Relaxed crystal structures

WAl2 (P6222), relaxed in HSE06:
{"group": "P6_222", "cell": {"a": 4.846, "c": 6.719}, "sites": [["W", "3c", 0.5, 0, 0], ["Al", "6i", 0.1689, 0.3378, 0]]}

TaGe2 (P6222), relaxed in HSE06:
{"group": "P6_222", "cell": {"a": 4.967, "c": 6.725}, "sites": [["Ta", "3c", 0.5, 0, 0], ["Ge", "6i", 0.1632, 0.3264, 0]]}

HfSn2 (P6222), relaxed in HSE06:
{"group": "P6_222", "cell": {"a": 5.496, "c": 7.643}, "sites": [["Hf", "3c", 0.5, 0, 0], ["Sn", "6i", 0.167, 0.334, 0]]}

TiSn2 (P6222), relaxed in HSE06:
{"group": "P6_222", "cell": {"a": 5.353, "c": 7.447}, "sites": [["Ti", "3c", 0.5, 0, 0], ["Sn", "6i", 0.169, 0.338, 0]]}

ZrSn2 (P6222), relaxed in HSE06:
{"group": "P6_222", "cell": {"a": 5.522, "c": 7.669}, "sites": [["Zr", "3c", 0.5, 0, 0], ["Sn", "6i", 0.1671, 0.3342, 0]]}

ZrPb2 (P6222), relaxed in HSE06:
{"group": "P6_222", "cell": {"a": 5.715, "c": 7.856}, "sites": [["Zr", "3c", 0.5, 0, 0], ["Pb", "6i", 0.1702, 0.3404, 0]]}

ScSn2 (P6222), relaxed in r2SCAN:
{"group": "P6_222", "cell": {"a": 5.587, "c": 7.818}, "sites": [["Sc", "3c", 0.5, 0, 0], ["Sn", "6i", 0.1682, 0.3364, 0]]}

ScPb2 (P6222), relaxed in HSE06:
{"group": "P6_222", "cell": {"a": 5.825, "c": 7.976}, "sites": [["Sc", "3c", 0.5, 0, 0], ["Pb", "6i", 0.1745, 0.349, 0]]}

ZrGe2 (P6222), relaxed in HSE06:
{"group": "P6_222", "cell": {"a": 5.129, "c": 7.081}, "sites": [["Zr", "3c", 0.5, 0, 0], ["Ge", "6i", 0.1644, 0.3288, 0]]}

ZrSn2 (Fddd), relaxed in HSE06:
{"group": "Fddd", "origin": 2, "cell": {"a": 5.677, "b": 9.611, "c": 9.915}, "sites": [["Zr", "8a", 0.125, 0.125, 0.125], ["Sn", "16f", 0.125, 0.4557, 0.125]]}

ZrSn2 (Cmcm), relaxed in HSE06:
{"group": "Cmcm", "cell": {"a": 4.135, "b": 15.797, "c": 4.192}, "sites": [["Zr", "4c", 0, 0.1035, 0.25], ["Sn", "4c", 0, 0.4344, 0.25], ["Sn", "4c", 0, 0.7498, 0.25]]}

ZrSn2 (Fddd), relaxed in HSE06:
{"group": "Fddd", "origin": 2, "cell": {"a": 5.908, "b": 10.435, "c": 19.793}, "sites": [["Zr", "16g", 0.125, 0.125, 0.251], ["Sn", "16f", 0.125, 0.3015, 0.125], ["Sn", "16g", 0.125, 0.125, 0.5278]]}
